Relaxed structures from a DFT study of an O vacancy near the interface of SiO2 on Si(001) (model 2)

They can include metastable forms and reference structures, such as a clean host or a free molecule. Learned potentials proposed many of the starting structures, and made any amorphous part.

A periodic cell (H6O83Si167, charge +1, net moment 1 μB), relaxed in HSE06:
256
Lattice="12.1738 0 0 0 12.1738 0 0.0833 -0.0539 29.9199" pbc="T T T"
H 12.046 8.149 0.068
Si 9.008 6.971 0.301
Si 7.024 10.757 0.575
Si 4.106 5.264 0.686
Si 0.929 0.404 0.845
O 7.787 7.932 0.763
O 8.566 5.576 0.979
Si 10.017 3.003 1.059
O 3.914 6.814 1.091
Si 11.122 7.751 1.14
H 3.488 1.233 1.213
Si 12.155 4.085 1.221
O 2.041 11.428 1.178
Si 4.877 1.758 1.259
Si 10.909 11.637 1.288
O 2.981 9.101 1.911
Si 7.283 8.875 2.015
Si 6.139 0.063 2.236
Si 1.115 2.341 2.303
Si 8.723 4.573 2.26
Si 4.737 3.77 2.383
Si 3.542 7.656 2.437
Si 9.908 1.157 2.478
Si 12.034 6.053 2.479
Si 10.986 9.656 2.501
Si 2.51 10.562 2.48
Si 7.927 0.666 3.648
Si 6.732 4.268 3.559
Si 5.572 8.017 3.555
Si 4.351 11.497 3.634
Si 2.947 3.013 3.679
Si 1.786 6.67 3.704
Si 9.026 9.201 3.658
Si 10.264 5.447 3.841
Si 0.633 10.222 3.849
Si 11.632 1.817 3.875
Si 6.131 6.128 4.912
Si 3.673 1.171 4.976
Si 7.306 2.477 5.008
Si 8.492 11.007 5.04
Si 2.389 4.84 5.055
Si 9.636 7.348 5.057
Si 4.933 9.727 5.05
Si 0.041 12.113 5.132
Si 10.971 3.652 5.172
Si 1.222 8.423 5.176
Si 4.291 5.477 6.309
Si 1.891 0.568 6.415
Si 5.483 1.827 6.354
Si 9.113 3.031 6.437
Si 7.859 6.702 6.416
Si 11.502 7.884 6.438
Si 3.098 9.092 6.415
Si 6.709 10.364 6.423
Si 10.338 11.544 6.415
Si 0.619 4.271 6.49
Si 6.098 0.016 7.745
Si 4.887 3.659 7.715
Si 3.686 7.267 7.745
Si 9.744 1.194 7.77
Si 1.256 2.4 7.769
Si 8.509 4.873 7.771
Si 12.148 6.089 7.819
Si 7.289 8.53 7.775
Si 10.944 9.727 7.783
Si 2.481 10.924 7.772
Si 7.927 0.582 9.113
Si 11.593 1.779 9.115
Si 3.075 3.037 9.108
Si 6.695 4.244 9.121
Si 1.841 6.713 9.117
Si 5.474 7.908 9.127
Si 9.121 9.115 9.129
Si 0.628 10.333 9.113
Si 4.295 11.569 9.115
Si 10.329 5.46 9.156
Si 2.455 4.873 10.445
Si 3.679 1.205 10.479
Si 7.302 2.389 10.461
Si 10.959 3.598 10.458
Si 6.115 6.093 10.469
Si 9.746 7.314 10.494
Si 1.238 8.533 10.499
Si 4.878 9.749 10.473
Si 8.537 10.943 10.486
Si 0.034 12.137 10.502
Si 9.134 2.957 11.803
Si 0.62 4.247 11.774
Si 4.287 5.478 11.801
Si 7.929 6.716 11.843
Si 6.7 10.354 11.823
Si 1.876 0.57 11.858
Si 5.496 1.79 11.852
Si 11.57 7.934 11.855
Si 3.06 9.182 11.851
Si 10.38 11.502 11.856
Si 1.28 2.447 13.123
Si 8.527 4.815 13.087
Si 12.15 6.057 13.125
Si 3.704 7.329 13.122
Si 9.741 1.135 13.192
Si 4.922 3.658 13.159
Si 7.362 8.586 13.196
Si 6.039 12.116 13.231
Si 11 9.727 13.308
Si 2.448 10.946 13.319
Si 11.637 1.792 14.427
Si 1.832 6.723 14.371
Si 7.886 0.495 14.54
Si 3.111 3.046 14.491
Si 6.759 4.258 14.512
Si 10.304 5.407 14.459
Si 5.531 7.946 14.49
Si 9.149 9.147 14.666
Si 0.63 10.354 14.738
Si 4.273 11.51 14.722
Si 2.592 4.982 15.708
Si 7.419 2.408 15.794
Si 11.03 3.586 15.772
Si 6.389 6.2 15.801
Si 9.427 7.105 15.839
Si 1.159 8.345 15.928
Si 12.213 0.154 15.992
Si 3.686 1.293 15.952
Si 4.86 9.576 16.065
Si 8.509 10.973 16.092
O 7.896 6.656 16.417
Si 0.659 4.502 16.959
Si 9.387 2.513 17.082
Si 4.273 6.068 17.052
Si 11.496 7.293 17.105
Si 10.149 0.218 17.165
Si 5.603 1.968 17.168
Si 3.194 8.256 17.225
Si 1.827 0.965 17.366
Si 6.737 10.024 17.47
O 12.145 5.867 17.576
O 5.381 3.327 18.068
O 6.017 0.878 18.29
H 2.196 12.016 18.26
O 11.312 8.07 18.514
Si 1.517 3.072 18.563
O 9.094 3.191 18.564
Si 4.354 4.38 18.69
O 2.901 8.608 18.809
Si 6.014 11.617 19.013
O 2.976 3.658 19.133
O 9.883 10.15 19.148
Si 7.268 8.491 19.241
O 8.776 7.845 19.322
Si 10.515 11.628 19.332
O 6.127 7.285 19.367
Si 10.193 8.621 19.51
O 4.536 11.378 19.645
O 0.504 3.07 19.83
O 12.076 11.638 19.815
Si 8.845 3.14 20.146
O 5.209 4.866 20.162
O 7.085 11.664 20.234
Si 2.791 8.372 20.394
Si 5.305 6.57 20.539
H 7.073 9.238 20.503
O 9.68 0.101 20.563
O 7.887 1.932 20.609
O 7.936 4.434 20.609
O 2.314 0.023 20.817
O 3.863 7.178 20.803
O 10.261 3.05 20.904
O 1.312 7.968 20.851
Si 8.158 0.39 21.023
O 10.843 8.603 20.975
Si 3.636 11.258 20.978
Si 0.721 12.114 21.145
Si 11.843 2.818 21.182
O 3.22 9.707 21.168
Si 6.552 4.591 21.394
O 0.085 1.333 21.66
Si 12.106 7.908 21.704
O 6.251 6.145 21.803
O 11.696 6.356 21.805
O 0.603 11.024 22.299
O 4.528 11.653 22.253
O 12.212 3.837 22.36
H 8.02 0.179 22.463
O 6.295 3.488 22.497
Si 11.911 5.287 22.984
O 0.083 8.65 23.137
Si 12.215 10.217 23.562
O 5.012 1.546 23.685
Si 4.622 -0.015 23.781
O 1.032 5.786 23.782
O 10.708 10.743 23.823
Si 6.087 2.701 23.943
O 10.631 5.341 23.955
O 3.187 11.913 24.473
O 7.448 2.065 24.551
O 5.765 11.416 24.625
Si 9.446 4.719 24.846
O 1.002 10.474 24.841
O 8.209 10.552 24.799
O 5.458 3.779 24.932
O 5.551 6.372 24.921
O 9.776 3.128 24.988
O 3.188 5.22 24.987
O 6.272 8.875 24.975
Si 9.709 11.059 25.054
O 9.58 0.499 25.227
Si 1.608 5.401 25.224
Si 8.819 1.907 25.441
Si 4.706 5.098 25.447
Si 6.722 10.368 25.379
Si 2.397 10.966 25.514
O 0.935 3.981 25.651
Si 6.023 7.579 25.886
O 3.314 9.698 25.922
O 1.272 6.621 26.23
O 9.364 5.464 26.293
O 10.315 10.173 26.252
O 2.9 2.473 26.505
O 7.381 7.188 26.664
Si 1.37 2.905 26.79
O 0.442 1.557 26.863
O 2.123 11.75 26.891
O 8.518 2.103 27.014
O 4.852 7.874 26.958
O 6.653 10.537 27.001
O 4.741 5.098 27.057
H 3.599 2.572 27.157
Si 3.732 8.971 27.319
Si 8.275 6.034 27.355
O 12.019 8.507 27.529
Si 1.081 7.427 27.622
Si 11.121 9.871 27.608
Si 0.89 0.224 27.702
O 7.295 4.807 27.779
O 11.994 11.208 27.881
O 2.424 8.276 27.957
O 5.429 2.889 28.091
Si 5.756 4.482 28.139
O 1.201 3.684 28.175
O 5.454 0.269 28.295
O 4.425 10.014 28.353
Si 5.822 10.853 28.391
O 9.27 0.146 28.531
Si 8.786 1.687 28.547
O 9.059 6.666 28.612
O 0.893 6.271 28.753
O 9.994 9.787 28.788
Si 5.811 1.646 29.075
O 1.274 0.725 29.193
Si 1.294 4.788 29.329
O 7.401 1.754 29.366
O 9.784 2.664 29.365
O 5.442 5.123 29.575
Si 9.387 11.09 29.619
O 2.843 4.759 29.832

A periodic cell (H6O83Si167), relaxed in HSE06:
256
Lattice="12.1738 0 0 0 12.1738 0 0.0833 -0.0539 29.9199" pbc="T T T"
Si 9.016 6.896 0.131
H 12.096 8.181 0.053
Si 7.017 10.732 0.547
O 7.83 7.895 0.637
Si 4.106 5.259 0.682
Si 0.929 0.401 0.838
O 8.596 5.538 0.902
H 3.55 1.228 1.148
Si 10.047 2.997 1.12
O 3.933 6.812 1.086
Si 11.118 7.729 1.055
Si 4.939 1.754 1.225
Si 12.176 4.083 1.245
O 2.048 11.428 1.165
Si 10.903 11.633 1.271
Si 7.321 8.811 1.922
O 3.004 9.103 1.899
Si 6.158 0.042 2.225
Si 8.732 4.594 2.236
Si 1.135 2.33 2.307
Si 4.754 3.755 2.368
Si 3.558 7.657 2.43
Si 9.928 1.137 2.505
Si 12.039 6.073 2.457
Si 10.985 9.629 2.452
Si 2.519 10.561 2.467
Si 6.745 4.273 3.544
Si 5.603 8.003 3.52
Si 7.936 0.651 3.65
Si 9.03 9.174 3.614
Si 4.362 11.495 3.624
Si 2.97 3.002 3.675
Si 1.794 6.676 3.693
Si 10.272 5.463 3.822
Si 0.631 10.205 3.82
Si 11.657 1.807 3.887
Si 6.143 6.126 4.905
Si 3.692 1.165 4.978
Si 7.321 2.476 4.996
Si 2.401 4.838 5.041
Si 4.958 9.717 5.026
Si 8.503 10.981 5.02
Si 9.647 7.35 5.05
Si 0.059 12.094 5.127
Si 10.981 3.658 5.157
Si 1.233 8.424 5.168
Si 4.301 5.478 6.306
Si 1.908 0.556 6.414
Si 5.502 1.829 6.354
Si 9.128 3.031 6.428
Si 7.87 6.701 6.413
Si 11.514 7.884 6.435
Si 3.118 9.09 6.402
Si 6.722 10.357 6.415
Si 10.35 11.529 6.404
Si 0.631 4.27 6.482
Si 6.118 0.013 7.743
Si 4.9 3.66 7.716
Si 3.699 7.27 7.746
Si 9.761 1.189 7.76
Si 1.27 2.396 7.764
Si 8.522 4.871 7.768
Si 12.163 6.087 7.818
Si 7.3 8.529 7.777
Si 10.959 9.725 7.785
Si 2.504 10.917 7.773
Si 7.947 0.581 9.112
Si 11.609 1.774 9.115
Si 3.088 3.034 9.112
Si 6.71 4.247 9.125
Si 1.855 6.713 9.121
Si 5.485 7.915 9.135
Si 9.133 9.116 9.131
Si 0.646 10.33 9.115
Si 4.314 11.57 9.121
Si 10.343 5.458 9.157
Si 3.693 1.203 10.492
Si 7.317 2.387 10.465
Si 10.974 3.596 10.462
Si 2.47 4.872 10.453
Si 6.13 6.098 10.475
Si 9.759 7.316 10.496
Si 1.255 8.535 10.508
Si 4.897 9.757 10.491
Si 8.557 10.946 10.494
Si 0.052 12.133 10.511
Si 9.149 2.954 11.809
Si 0.632 4.248 11.786
Si 4.305 5.48 11.81
Si 6.725 10.369 11.841
Si 1.889 0.565 11.878
Si 5.514 1.787 11.865
Si 7.943 6.728 11.854
Si 11.58 7.938 11.86
Si 3.074 9.188 11.869
Si 10.398 11.502 11.873
Si 1.279 2.443 13.139
Si 8.543 4.819 13.086
Si 12.168 6.069 13.132
Si 3.73 7.335 13.133
Si 9.745 1.133 13.211
Si 4.939 3.658 13.166
Si 7.388 8.604 13.215
Si 11.023 9.725 13.328
Si 6.066 12.124 13.265
Si 2.467 10.946 13.355
Si 1.853 6.735 14.376
Si 11.629 1.797 14.454
Si 3.12 3.038 14.489
Si 6.781 4.261 14.515
Si 10.316 5.418 14.459
Si 5.558 7.958 14.506
Si 7.906 0.513 14.596
Si 9.172 9.173 14.699
Si 0.642 10.352 14.778
Si 4.306 11.496 14.759
Si 2.6 4.979 15.688
Si 7.437 2.441 15.842
Si 11.011 3.6 15.79
Si 6.408 6.201 15.796
Si 9.449 7.113 15.846
Si 12.189 0.159 16.028
Si 3.703 1.29 15.955
Si 1.221 8.345 15.97
Si 4.909 9.557 16.125
Si 8.525 10.987 16.161
O 7.92 6.652 16.413
Si 0.665 4.485 16.946
Si 4.295 6.02 17.021
Si 11.54 7.286 17.096
Si 10.129 0.298 17.244
Si 5.605 1.986 17.19
Si 9.371 2.621 17.193
Si 1.837 0.943 17.349
Si 3.274 8.194 17.301
O 12.162 5.853 17.572
Si 6.799 9.943 17.557
O 5.384 3.327 18.081
O 6.042 0.824 18.227
H 2.205 11.991 18.241
Si 1.54 3.038 18.526
O 11.405 8.089 18.49
O 9.112 3.38 18.654
Si 4.367 4.413 18.716
O 3.089 8.435 18.921
O 2.974 3.641 19.034
Si 6.045 11.598 19.015
O 9.991 10.176 19.122
O 8.933 7.867 19.443
Si 7.377 8.398 19.387
Si 10.517 11.679 19.4
Si 10.34 8.667 19.526
O 6.385 7.114 19.586
O 4.556 11.36 19.616
O 0.592 2.986 19.836
O 12.082 11.75 19.859
O 5 4.929 20.114
Si 8.95 3.183 20.261
O 7.067 11.702 20.27
O 7.924 1.97 20.528
Si 3.047 8.267 20.534
H 7.172 9.242 20.584
O 9.648 0.023 20.666
Si 5.518 6.33 20.727
O 2.357 -0.028 20.808
O 10.388 2.782 20.861
O 11.111 8.723 20.932
Si 8.133 0.454 21.04
O 1.555 7.853 20.997
Si 3.694 11.237 20.971
O 8.382 4.452 21.102
O 4.197 7.232 21.054
Si 11.954 2.756 21.199
O 3.325 9.695 21.214
Si 0.784 12.112 21.183
O 11.731 6.398 21.732
Si 0.103 7.914 21.709
O 0.269 1.339 21.792
O 6.454 5.95 22.016
O 4.575 11.697 22.233
O 12.223 3.872 22.315
O 0.621 10.986 22.299
H 7.947 0.327 22.487
Si 7.498 4.751 22.462
O 6.665 3.396 22.853
Si 11.848 5.314 22.908
O 0.145 8.629 23.172
Si 12.197 10.201 23.556
O 4.945 1.561 23.733
Si 4.588 -0.005 23.768
O 10.486 5.353 23.756
O 0.889 5.822 23.817
O 10.673 10.706 23.787
Si 6.059 2.633 24.146
Si 9.108 4.785 24.356
O 3.131 11.898 24.413
O 9.38 3.184 24.599
O 5.698 11.404 24.641
O 8.172 10.573 24.788
O 0.924 10.518 24.868
O 7.214 1.858 24.991
O 5.341 3.751 25.047
O 3.097 5.246 24.957
O 5.499 6.346 24.966
O 6.22 8.875 24.964
Si 9.68 11.088 25.007
O 9.574 0.535 25.149
Si 1.519 5.423 25.224
Si 8.781 1.928 25.422
Si 6.684 10.369 25.363
Si 4.596 5.098 25.473
Si 2.34 11.003 25.491
O 0.851 4.007 25.673
O 8.891 5.492 25.827
Si 5.92 7.602 25.893
O 3.235 9.73 25.925
O 1.233 6.645 26.245
O 10.284 10.234 26.235
O 2.833 2.49 26.462
Si 1.315 2.925 26.789
O 7.235 7.268 26.765
O 0.379 1.582 26.884
O 4.721 7.888 26.929
O 2.098 11.813 26.863
O 8.903 2.255 26.997
O 6.629 10.516 26.992
H 3.545 2.553 27.105
O 4.574 5.126 27.091
Si 8.133 5.995 27.178
Si 3.647 9.012 27.321
O 11.951 8.509 27.513
O 7.167 4.774 27.649
Si 1.028 7.447 27.631
Si 11.086 9.895 27.581
Si 0.861 0.245 27.695
O 11.988 11.208 27.881
O 2.342 8.335 27.986
O 5.303 2.885 28.062
Si 5.646 4.478 28.097
O 1.194 3.689 28.188
O 5.469 0.271 28.282
O 4.387 10.039 28.343
O 9.05 6.49 28.439
Si 5.803 10.848 28.373
O 9.255 0.172 28.521
Si 8.88 1.746 28.514
O 0.862 6.276 28.757
O 9.961 9.806 28.764
Si 5.827 1.671 29.015
O 1.262 0.731 29.188
O 7.42 1.876 29.18
Si 1.281 4.798 29.335
O 9.848 2.65 29.435
O 5.432 5.104 29.56
Si 9.368 11.111 29.598
O 2.828 4.777 29.844

A periodic cell (H6O84Si167), relaxed in r2SCAN:
257
Lattice="12.1738 0 0 0 12.1738 0 0.0833 -0.0539 29.9199" pbc="T T T"
H 12.133 8.188 0.054
Si 9.071 6.965 0.195
Si 7.022 10.758 0.534
Si 4.102 5.248 0.657
O 7.85 7.934 0.668
Si 0.921 0.407 0.824
O 8.621 5.575 0.896
O 3.865 6.802 1.046
H 3.516 1.24 1.107
Si 10.051 3.008 1.08
Si 11.167 7.76 1.083
O 2.037 11.424 1.135
Si 4.902 1.768 1.206
Si 0.016 4.091 1.204
Si 10.9 11.64 1.265
Si 7.31 8.85 1.937
O 2.98 9.102 1.876
Si 6.135 0.061 2.205
Si 8.729 4.6 2.211
Si 1.124 2.337 2.295
Si 4.726 3.763 2.363
Si 12.052 6.065 2.449
Si 3.536 7.651 2.403
Si 2.507 10.565 2.447
Si 9.909 1.153 2.476
Si 10.99 9.651 2.466
Si 6.732 4.28 3.519
Si 5.58 8.005 3.5
Si 7.918 0.665 3.629
Si 9.025 9.191 3.617
Si 4.345 11.5 3.609
Si 2.95 3.007 3.675
Si 1.791 6.676 3.693
Si 10.267 5.462 3.806
Si 0.632 10.225 3.825
Si 11.636 1.815 3.87
Si 6.123 6.129 4.888
Si 3.67 1.166 4.971
Si 7.301 2.486 4.98
Si 2.385 4.841 5.045
Si 9.632 7.351 5.037
Si 4.931 9.717 5.01
Si 8.484 10.998 5.012
Si 10.963 3.661 5.149
Si 0.041 12.109 5.124
Si 1.217 8.429 5.161
Si 5.481 1.834 6.343
Si 4.285 5.482 6.302
Si 1.887 0.566 6.413
Si 9.104 3.038 6.419
Si 7.849 6.705 6.397
Si 11.495 7.889 6.425
Si 3.096 9.095 6.398
Si 6.697 10.362 6.399
Si 10.328 11.543 6.399
Si 0.609 4.274 6.479
Si 6.09 0.016 7.732
Si 4.875 3.662 7.711
Si 3.674 7.273 7.741
Si 9.732 1.197 7.756
Si 1.243 2.402 7.766
Si 8.493 4.876 7.76
Si 12.135 6.091 7.812
Si 7.273 8.532 7.762
Si 10.931 9.73 7.775
Si 2.476 10.921 7.769
Si 7.915 0.587 9.107
Si 11.578 1.781 9.114
Si 3.061 3.041 9.111
Si 6.681 4.252 9.121
Si 1.826 6.716 9.116
Si 5.459 7.919 9.128
Si 9.102 9.121 9.12
Si 0.614 10.334 9.109
Si 4.286 11.574 9.116
Si 10.312 5.463 9.15
Si 3.662 1.206 10.488
Si 7.283 2.392 10.462
Si 10.938 3.601 10.46
Si 2.435 4.877 10.453
Si 6.093 6.102 10.473
Si 9.72 7.319 10.487
Si 1.219 8.537 10.502
Si 4.865 9.759 10.487
Si 8.521 10.947 10.486
Si 12.189 12.136 10.506
Si 9.111 2.963 11.811
Si 0.595 4.252 11.785
Si 4.267 5.485 11.813
Si 7.905 6.732 11.849
Si 11.539 7.941 11.85
Si 6.691 10.37 11.84
Si 1.853 0.567 11.871
Si 5.479 1.794 11.863
Si 3.038 9.189 11.862
Si 10.357 11.505 11.867
Si 1.243 2.442 13.135
Si 8.495 4.828 13.09
Si 12.117 6.073 13.127
Si 3.681 7.338 13.138
Si 9.706 1.137 13.207
Si 4.897 3.66 13.172
Si 7.346 8.602 13.219
Si 10.973 9.723 13.32
Si 2.424 10.946 13.346
Si 6.029 12.129 13.261
Si 11.593 1.796 14.447
Si 1.794 6.741 14.377
Si 3.076 3.039 14.495
Si 6.735 4.269 14.525
Si 10.266 5.43 14.463
Si 5.511 7.96 14.509
Si 7.865 0.519 14.597
Si 9.13 9.166 14.705
Si 4.262 11.502 14.747
Si 0.592 10.347 14.764
Si 2.537 4.983 15.686
Si 7.394 2.447 15.849
Si 10.965 3.601 15.772
Si 6.346 6.203 15.814
Si 9.396 7.114 15.873
Si 12.142 0.145 16.015
Si 3.661 1.284 15.957
Si 1.15 8.35 15.973
Si 4.853 9.569 16.115
Si 8.483 10.986 16.158
O 7.861 6.654 16.436
Si 0.605 4.482 16.943
Si 4.215 6.032 17.029
Si 11.48 7.286 17.135
Si 5.559 1.988 17.194
Si 9.346 2.608 17.183
Si 10.095 0.28 17.25
Si 1.79 0.907 17.339
Si 3.203 8.223 17.289
Si 6.743 9.955 17.543
O 12.119 5.851 17.598
O 5.304 3.329 18.082
O 6.024 0.847 18.246
H 2.156 11.949 18.229
Si 1.449 2.994 18.501
O 11.329 8.073 18.543
O 9.131 3.381 18.642
Si 4.255 4.399 18.698
O 2.991 8.531 18.895
O 2.876 3.603 19.035
Si 6.016 11.607 19.015
O 9.897 10.165 19.171
O 8.827 7.849 19.437
Si 7.272 8.39 19.354
Si 10.479 11.658 19.408
O 6.247 7.118 19.492
Si 10.236 8.647 19.56
O 4.52 11.379 19.613
O 0.455 2.912 19.78
O 12.049 11.677 19.867
O 4.861 4.934 20.099
Si 8.894 3.215 20.24
O 7.052 11.699 20.264
O 7.882 1.984 20.491
Si 2.933 8.335 20.504
H 7.041 9.204 20.57
O 9.636 0.07 20.665
Si 5.37 6.363 20.651
O 2.318 0.034 20.801
Si 8.106 0.476 21.027
O 10.3 2.889 20.964
O 8.235 4.508 20.968
O 4.065 7.271 20.995
O 1.435 7.921 20.951
O 10.967 8.679 20.992
Si 3.646 11.28 20.964
Si 11.885 2.75 21.196
O 3.24 9.745 21.215
Si 0.743 12.104 21.18
Si 12.19 7.918 21.732
O 0.155 1.31 21.779
O 11.707 6.38 21.801
O 6.304 6.002 21.934
O 4.548 11.735 22.218
O 0.132 3.856 22.278
Si 7.332 4.792 22.3
O 0.652 10.978 22.31
H 7.916 0.366 22.476
O 6.578 3.415 22.734
Si 12.009 5.287 22.939
O 0.113 8.632 23.196
O 8.239 5.219 23.579
Si 12.209 10.21 23.572
O 1.152 5.793 23.709
Si 4.593 0.02 23.759
O 4.95 1.587 23.755
O 10.696 10.746 23.793
O 10.809 5.29 24.003
Si 6.109 2.65 24.085
O 3.137 11.928 24.422
Si 9.419 4.795 24.613
O 5.698 11.409 24.62
O 7.325 1.847 24.809
O 9.54 3.182 24.754
O 8.188 10.636 24.773
O 6.283 8.886 24.945
O 0.943 10.515 24.89
O 3.215 5.177 25.039
O 5.564 6.359 24.954
Si 9.708 11.095 25.028
O 5.503 3.753 25.08
O 9.652 0.537 25.234
Si 1.637 5.409 25.187
Si 6.705 10.392 25.346
Si 8.817 1.914 25.445
Si 4.729 5.085 25.516
Si 2.367 11.005 25.495
O 0.905 4.011 25.611
Si 6.015 7.605 25.876
O 3.278 9.74 25.916
O 9.202 5.492 26.061
O 1.287 6.641 26.181
O 10.287 10.176 26.226
O 2.845 2.504 26.41
H 3.195 1.657 26.694
Si 1.308 2.903 26.727
O 7.358 7.265 26.707
O 0.368 1.556 26.84
O 4.827 7.919 26.929
O 2.146 11.856 26.862
O 8.726 2.212 27.029
O 6.644 10.542 26.977
O 4.75 5.168 27.128
Si 8.277 6.058 27.264
Si 3.706 9.004 27.304
O 11.992 8.476 27.483
Si 1.079 7.423 27.584
Si 11.111 9.849 27.565
Si 0.855 0.235 27.678
O 7.326 4.846 27.773
O 12.026 11.163 27.837
O 2.399 8.303 27.946
O 5.541 2.914 28.066
O 1.153 3.668 28.128
Si 5.794 4.506 28.152
O 5.462 0.296 28.257
O 4.398 10.056 28.337
Si 5.813 10.873 28.36
O 9.335 0.136 28.475
Si 8.875 1.691 28.536
O 9.156 6.64 28.501
O 0.904 6.256 28.711
O 10.001 9.77 28.765
Si 5.874 1.668 29.036
O 1.241 0.741 29.168
O 7.471 1.71 29.331
Si 1.309 4.768 29.279
O 9.862 2.646 29.39
O 5.493 5.115 29.614
Si 9.395 11.087 29.579
O 2.873 4.725 29.749
